Relaxed point defects in CuZn2AlSe4 (I-42m)

Each is one defect in a periodic cell, named by the atoms that it adds and removes. Nearby atoms may have rearranged, and its site needn't be the most stable one. Unless it was free, the lattice is the bulk crystal's, which may come from another functional.

One interstitial P atom (Al6Cu6PSe24Zn12, charge -3), loosely relaxed in r2SCAN:
49
Lattice="2.815 -8.445 -5.5966 2.815 8.445 -5.5966 8.445 -2.815 5.5966" pbc="T T T"
Zn 5.88 -2.713 -8.353
Se 4.185 4.485 -7.157
Se 4.363 -1.312 -7.09
Se 7.031 1.522 -6.981
Se 7.122 -4.222 -6.881
Se 9.802 -1.326 -6.865
Cu 3.02 -2.795 -5.737
Al 5.659 -5.627 -5.593
Al 5.657 0.063 -5.642
Cu 8.568 -2.917 -5.462
Se 4.154 1.454 -4.435
Se 4.282 -4.188 -4.257
Se 7.048 -1.36 -4.307
Se 12.685 -1.364 -4.292
Se 9.859 1.535 -4.285
Se 6.945 4.374 -4.324
Se 4.315 7.154 -4.26
Se 7.06 -6.916 -4.163
Se 9.914 -4.435 -4.156
Zn 5.454 2.954 -3.074
Zn 11.245 -2.82 -2.904
Zn 2.752 0.049 -2.946
Zn 8.399 0.135 -2.858
Zn 5.667 -8.346 -2.79
Zn 2.766 -5.514 -2.834
Zn 5.653 -2.725 -2.815
Zn 8.411 -5.481 -2.618
Zn 8.173 5.282 -2.345
Se 6.811 1.561 -1.745
Se 9.904 -1.311 -1.56
Se 4.187 -1.3 -1.462
Se 9.862 -7.018 -1.315
Se 7.068 -3.95 -1.294
Se 1.438 1.367 -1.287
Se 9.55 3.748 -0.93
Cu 11.265 0.189 -0.208
Al 2.793 -2.69 -0.117
Cu 5.531 0.133 -0.123
Cu 11.08 5.434 -0.062
Al 8.454 -8.352 0.032
Cu 5.645 -5.457 -0.045
Al 8.389 -2.288 0.134
Al 8.304 2.051 0.262
P 7.54 -0.148 0.75
Se 10.081 -4.098 1.011
Se 10.238 1.376 1.632
Se 7.441 -2.84 2.265
Zn 8.271 -5.114 2.588
Zn 8.471 -0.087 2.814

One interstitial P atom (Al6Cu6PSe24Zn12, charge -1), loosely relaxed in r2SCAN:
49
Lattice="2.815 -8.445 -5.5966 2.815 8.445 -5.5966 8.445 -2.815 5.5966" pbc="T T T"
Zn 5.618 -2.762 -8.486
Se 6.986 -4.24 -7.101
Se 7.081 1.385 -7.073
Se 4.29 -1.34 -7.032
Se 4.256 4.256 -7.032
Se 9.104 -1.309 -5.901
Al 5.603 -5.553 -5.701
Cu 2.916 -2.707 -5.628
Al 5.722 -0.007 -5.647
Al 5.606 5.628 -5.603
Cu 8.044 -3.26 -5.244
Se 7.061 -6.883 -4.417
Se 4.22 -4.217 -4.26
Se 12.668 -1.367 -4.349
Se 4.281 1.42 -4.317
Se 7.049 4.192 -4.334
Se 4.22 7.066 -4.299
Se 9.919 -4.348 -4.209
Se 9.96 1.516 -4.246
Se 6.804 -1.407 -4.024
Zn 5.739 -8.404 -2.997
Zn 2.807 -5.658 -2.86
Zn 11.312 -2.791 -2.93
Zn 8.521 0.024 -2.935
Zn 5.676 2.807 -2.862
Zn 8.491 -5.723 -2.792
Zn 2.885 0.053 -2.839
Zn 5.511 -2.919 -2.657
P 7.611 -9.417 -2.117
Se 9.914 -1.405 -1.485
Se 7.098 1.418 -1.453
Se 7.112 -4.238 -1.388
Se 1.419 1.447 -1.449
Se 9.851 4.235 -1.398
Se 9.972 -6.952 -1.317
Se 4.182 -1.396 -1.316
Al 8.394 -8.446 -0.139
Cu 5.664 -5.68 -0.073
Al 8.546 -2.793 -0.104
Cu 5.688 0.043 -0.054
Cu 11.296 0.007 -0.079
Al 8.473 2.797 -0.065
Se 7.159 -1.406 1.218
Se 9.921 -4.147 1.327
Se 9.88 1.411 1.289
Zn 5.692 -2.873 2.654
Zn 8.496 -5.538 2.767
Zn 8.415 0.058 2.752
Cu 8.463 -2.772 5.515

One interstitial P atom (Al6Cu6PSe24Zn12, charge +1), relaxed in r2SCAN:
49
Lattice="2.815 -8.445 -5.5966 2.815 8.445 -5.5966 8.445 -2.815 5.5966" pbc="T T T"
Zn 5.697 -2.82 -8.406
Se 7.133 -4.19 -6.954
Se 4.319 -1.38 -6.983
Se 6.94 1.635 -6.97
Se 4.212 4.29 -6.987
P 10.536 -1.762 -6.754
Se 8.624 -0.761 -6.741
Al 5.68 -5.581 -5.658
Cu 8.755 -2.793 -5.599
Al 5.661 0.058 -5.602
Cu 2.866 2.819 -5.613
Se 4.125 6.988 -4.413
Se 7.041 -7.019 -4.29
Se 4.288 -4.173 -4.303
Se 9.944 1.392 -4.275
Se 7.03 4.219 -4.307
Se 9.963 -4.265 -4.215
Se 7.026 -1.401 -4.176
Se 4.268 1.424 -4.228
Se 12.863 -1.394 -4.133
Zn 5.158 -8.116 -3.253
Zn 8.429 -5.653 -2.787
Zn 2.82 -5.415 -2.834
Zn 5.628 -2.831 -2.777
Zn 11.367 -2.773 -2.785
Zn 2.834 0.009 -2.844
Zn 8.522 0.02 -2.827
Zn 5.684 2.822 -2.805
Se 9.878 -7.057 -1.386
Se 7.096 -4.192 -1.386
Se 4.236 -1.392 -1.393
Se 9.914 -1.398 -1.394
Se 7.101 1.42 -1.392
Se 1.466 1.46 -1.421
Se 9.907 4.182 -1.444
Cu 11.296 -5.602 -0.075
Al 2.844 -2.795 -0.064
Cu 5.663 0.006 -0.058
Al 8.54 2.792 -0.056
Cu 5.717 -5.602 -0.018
Al 8.51 -2.788 -0.044
Al 8.653 -8.48 0.12
Se 9.898 -4.196 1.304
Se 7.092 -1.398 1.3
Se 9.9 1.414 1.355
Zn 5.72 -2.919 2.607
Zn 8.503 -5.612 2.722
Zn 8.47 0.014 2.755
Cu 8.428 -2.751 5.468

One interstitial P atom (Al6Cu6PSe24Zn12, charge -2, atomic moments summing to 0.6 μB), loosely relaxed in r2SCAN:
49
Lattice="2.815 -8.445 -5.5966 2.815 8.445 -5.5966 8.445 -2.815 5.5966" pbc="T T T"
Zn 5.828 -2.721 -8.359
Se 4.194 4.439 -7.116
Se 4.329 -1.342 -7.045
Se 7.022 1.51 -6.973
Se 7.111 -4.216 -6.906
Se 9.782 -1.31 -6.858
Cu 2.942 -2.782 -5.681
Al 5.664 -5.6 -5.574
Al 5.664 0.044 -5.634
Cu 8.556 -2.915 -5.485
Se 4.172 1.425 -4.392
Se 7.057 -1.376 -4.292
Se 12.704 -1.362 -4.308
Se 9.89 1.544 -4.269
Se 6.966 4.335 -4.312
Se 7.049 -6.914 -4.161
Se 9.935 -4.432 -4.199
Se 4.274 -4.17 -4.243
Se 4.298 7.138 -4.249
Zn 5.472 2.932 -3.031
Zn 11.304 -2.844 -2.93
Zn 2.744 0.052 -2.91
Zn 8.47 0.083 -2.883
Zn 5.644 -8.345 -2.789
Zn 2.775 -5.524 -2.83
Zn 5.643 -2.717 -2.801
Zn 8.427 -5.497 -2.652
Zn 8.144 5.35 -2.404
Se 6.893 1.523 -1.716
Se 9.944 -1.37 -1.563
Se 4.16 -1.32 -1.448
Se 9.867 -7.02 -1.343
Se 7.066 -3.982 -1.302
Se 1.468 1.416 -1.289
Se 9.595 3.838 -1.025
Cu 11.285 0.12 -0.188
Cu 5.478 0.17 -0.154
Al 2.788 -2.715 -0.085
Cu 11.151 5.487 -0.087
Al 8.461 -8.356 0.023
Cu 5.654 -5.497 -0.042
Al 8.385 -2.362 0.066
Al 8.324 2.116 0.226
P 7.464 -0.242 0.664
Se 9.976 -4.121 1.104
Se 10.191 1.366 1.578
Se 7.42 -2.509 2.312
Zn 8.311 -5.135 2.678
Zn 8.451 -0.039 2.792

One interstitial P atom (Al6Cu6PSe24Zn12, atomic moments summing to 0.7 μB), relaxed in r2SCAN:
49
Lattice="2.815 -8.445 -5.5966 2.815 8.445 -5.5966 8.445 -2.815 5.5966" pbc="T T T"
Zn 5.665 -2.785 -8.423
Se 7.111 -4.146 -6.989
Se 4.29 -1.39 -6.968
Se 6.911 1.605 -6.972
Se 4.228 4.283 -6.949
Se 8.959 -0.562 -6.803
P 10.606 -2.059 -6.688
Al 5.665 -5.537 -5.679
Cu 8.66 -2.746 -5.618
Al 11.318 -0.144 -5.566
Al 5.674 0.041 -5.615
Cu 2.841 2.821 -5.596
Se 4.15 7.021 -4.382
Se 7.046 -6.964 -4.348
Se 4.273 -4.164 -4.286
Se 7.048 4.201 -4.337
Se 9.915 -4.275 -4.176
Se 7.043 -1.39 -4.196
Se 4.267 1.421 -4.235
Se 9.975 1.401 -4.226
Se 12.818 -1.36 -4.134
Zn 5.264 -8.124 -3.214
Zn 8.439 -5.679 -2.772
Zn 2.804 -5.44 -2.816
Zn 5.647 -2.799 -2.789
Zn 11.354 -2.785 -2.801
Zn 2.834 0.022 -2.844
Zn 8.514 0.04 -2.829
Zn 5.668 2.856 -2.825
Se 9.824 -7.109 -1.364
Se 7.079 -4.206 -1.384
Se 4.228 -1.386 -1.388
Se 9.901 -1.4 -1.396
Se 1.459 1.471 -1.419
Se 7.094 1.457 -1.407
Se 9.954 4.154 -1.419
Cu 11.259 -5.636 -0.077
Al 8.503 -2.797 -0.055
Cu 5.669 0.033 -0.075
Cu 5.723 -5.672 -0.013
Al 2.846 -2.784 -0.039
Al 8.512 2.832 -0.036
Se 9.895 -4.192 1.308
Se 7.098 -1.388 1.275
Se 9.873 1.428 1.357
Zn 5.75 -2.929 2.567
Zn 8.536 -5.63 2.752
Zn 8.448 0.024 2.767
Cu 8.417 -2.725 5.502
